Relaxed surfaces of Ni2Si (P63/mmc)

Miller indices refer to the conventional cell with roughly a = 3.9 Å, c = 4.9 Å. A slab's termination, or an adsorbate's site, needn't be the most stable one. Unless it was free, the lattice is the bulk crystal's, which may come from another functional.

A (21-31) slab (72 Ni and 36 Si atoms), relaxed in r2SCAN with the first 42 atoms held:
108
Lattice="6.2644 0 0 0.5766 16.6263 0 0 0 25.0208" pbc="T T F"
Ni 0.515 3.973 10.568
Ni 0.803 12.286 10.568
Ni 0.742 1.434 10.67
Ni 1.03 9.747 10.67
Ni 1.257 7.208 10.772
Ni 1.545 15.521 10.772
Si 2.452 5.365 11.181
Si 2.74 13.678 11.181
Ni 2.679 2.826 11.284
Ni 2.967 11.139 11.284
Si 2.905 0.287 11.386
Si 3.194 8.6 11.386
Ni 4.389 6.758 11.795
Ni 4.677 15.071 11.795
Ni 4.616 4.219 11.897
Ni 4.904 12.532 11.897
Ni 4.842 1.68 11.999
Ni 5.131 9.993 11.999
Si 6.326 8.15 12.408
Si 6.614 16.463 12.408
Ni 0.288 5.611 12.51
Ni 0.577 13.924 12.51
Si 0.515 3.072 12.613
Si 0.803 11.385 12.613
Ni 1.71 1.229 13.022
Ni 1.999 9.543 13.022
Ni 2.225 7.004 13.124
Ni 2.514 15.317 13.124
Ni 2.452 4.465 13.226
Ni 2.74 12.778 13.226
Si 3.647 2.622 13.635
Si 3.936 10.935 13.635
Ni 3.874 0.083 13.737
Ni 4.162 8.396 13.737
Si 4.389 5.857 13.839
Si 4.677 14.17 13.839
Ni 5.584 4.014 14.248
Ni 5.872 12.327 14.248
Ni 5.811 1.475 14.351
Ni 6.099 9.788 14.351
Ni 6.326 7.249 14.453
Ni 6.614 15.563 14.453
Ni 3.133 15.443 7.22
Si 3.923 0.561 7.31
Ni 1.771 1.249 7.303
Ni 2.957 7.26 7.357
Si 3.678 5.159 7.514
Si 4.204 13.547 7.591
Ni 3.709 2.849 7.726
Si 4.588 8.773 7.747
Ni 4.16 11.022 7.913
Ni 5.715 15.321 7.936
Ni 5.421 6.657 7.991
Ni 5.786 1.435 8.208
Ni 5.707 4.091 8.344
Ni 6.522 9.935 8.312
Ni 6.091 12.492 8.338
Si 1.084 7.813 8.561
Si 1.484 16.24 8.601
Si 1.538 3.068 8.652
Ni 1.457 5.529 8.778
Si 1.995 11.446 8.759
Ni 1.78 13.885 8.829
Ni 2.79 9.267 9.065
Ni 2.955 1.201 9.381
Ni 3.557 4.359 9.607
Ni 3.411 6.857 9.615
Ni 3.901 12.692 9.623
Ni 3.706 15.232 9.569
Si 4.859 2.542 9.923
Si 5.216 10.863 9.932
Ni 5.29 8.393 10.025
Si 5.883 14.192 9.978
Ni 5.072 0.001 10.145
Si 5.569 5.813 10.075
Ni 1.481 2.908 14.876
Si 1.56 13.723 14.946
Si 1.246 5.344 15.043
Ni 1.839 11.143 14.995
Si 1.693 0.367 15.097
Si 1.914 8.673 15.089
Ni 3.228 6.844 15.397
Ni 3.719 12.679 15.406
Ni 3.573 15.176 15.413
Ni 3.423 4.304 15.452
Ni 3.598 1.708 15.64
Ni 4.339 10.268 15.956
Ni 5.349 5.65 16.192
Ni 5.672 14.007 16.242
Si 5.134 8.089 16.262
Si 5.645 3.296 16.419
Si 5.592 16.467 16.369
Si 6.045 11.723 16.46
Ni 1.038 7.043 16.683
Ni 0.608 9.6 16.708
Ni 1.422 15.444 16.677
Ni 0.767 1.475 16.813
Ni 1.709 12.879 17.03
Ni 1.415 4.214 17.085
Ni 2.969 8.514 17.108
Ni 2.844 0.06 17.295
Si 2.541 10.763 17.274
Si 2.925 5.989 17.43
Si 3.451 14.376 17.506
Ni 4.781 1.661 17.718
Si 2.63 2.348 17.711
Ni 4.172 12.276 17.664
Ni 3.996 4.093 17.801
